Relaxed crystal structures

Pb2InBr5 (I4/mcm), relaxed in r2SCAN+rVV10:
{"group": "I4/mcm", "cell": {"a": 8.356, "c": 14.005}, "sites": [["In", "4a", 0, 0, 0.25], ["Pb", "8h", 0.162, 0.662, 0], ["Br", "4c", 0, 0, 0], ["Br", "16l", 0.155, 0.655, 0.359]]}

Yb2InBr5 (I4/mcm), relaxed in r2SCAN+rVV10:
{"group": "I4/mcm", "cell": {"a": 8.089, "c": 13.831}, "sites": [["In", "4a", 0, 0, 0.25], ["Yb", "8h", 0.1561, 0.6561, 0], ["Br", "4c", 0, 0, 0], ["Br", "16l", 0.1495, 0.6495, 0.3662]]}

Pb2InBr4Cl (I4/mcm), relaxed in r2SCAN+rVV10:
{"group": "I4/mcm", "cell": {"a": 8.2, "c": 14.138}, "sites": [["In", "4a", 0, 0, 0.25], ["Pb", "8h", 0.1632, 0.6632, 0], ["Cl", "4c", 0, 0, 0], ["Br", "16l", 0.1555, 0.6555, 0.3587]]}

Pb2InBr3Cl2 (I4cm), relaxed in r2SCAN+rVV10:
{"group": "I4cm", "cell": {"a": 8.279, "c": 13.638}, "sites": [["In", "4a", 0, 0, 0.237], ["Pb", "8c", 0.1619, 0.6619, -0.0122], ["Br", "4a", 0, 0, 0.9857], ["Br", "8c", 0.1564, 0.6564, 0.3384], ["Cl", "8c", 0.153, 0.653, 0.6171]]}

Tl3InCl6 (P21/c), relaxed in r2SCAN+rVV10:
{"group": "P2_1/n", "cell": {"a": 6.916, "b": 8.176, "c": 10.417, "beta": 95.23}, "sites": [["In", "2a", 0, 0, 0], ["Tl", "2d", 0, 0, 0.5], ["Tl", "4e", 0.5497, 0.9117, 0.248], ["Cl", "4e", 0.1348, 0.0591, 0.2289], ["Cl", "4e", 0.6906, 0.152, 0.0372], ["Cl", "4e", 0.142, 0.2674, 0.9301]]}

Hg3InBr3Cl3 (R-3), relaxed in r2SCAN+rVV10:
{"group": "R-3", "cell": {"a": 12.674, "c": 12.994}, "sites": [["In", "3a", 0, 0, 0], ["In", "3b", 0, 0, 0.5], ["Hg", "18f", 0.1667, 0.2572, 0.2682], ["Br", "18f", 0.1984, 0.1491, 0.1101], ["Cl", "18f", 0.1067, 0.192, 0.6077]]}

Pb2InIBr4 (I4/mcm), relaxed in r2SCAN+rVV10:
{"group": "I4/mcm", "cell": {"a": 8.588, "c": 13.967}, "sites": [["In", "4a", 0, 0, 0.25], ["Pb", "8h", 0.1602, 0.6602, 0], ["I", "4c", 0, 0, 0], ["Br", "16l", 0.1548, 0.6548, 0.3599]]}

Tl3InBr6 (P21/c), relaxed in r2SCAN+rVV10:
{"group": "P2_1/n", "cell": {"a": 7.237, "b": 8.507, "c": 10.842, "beta": 95.18}, "sites": [["In", "2a", 0, 0, 0], ["Tl", "2d", 0, 0, 0.5], ["Tl", "4e", 0.5542, 0.9026, 0.248], ["Br", "4e", 0.1438, 0.0577, 0.2322], ["Br", "4e", 0.6865, 0.1545, 0.0425], ["Br", "4e", 0.1402, 0.2763, 0.9289]]}
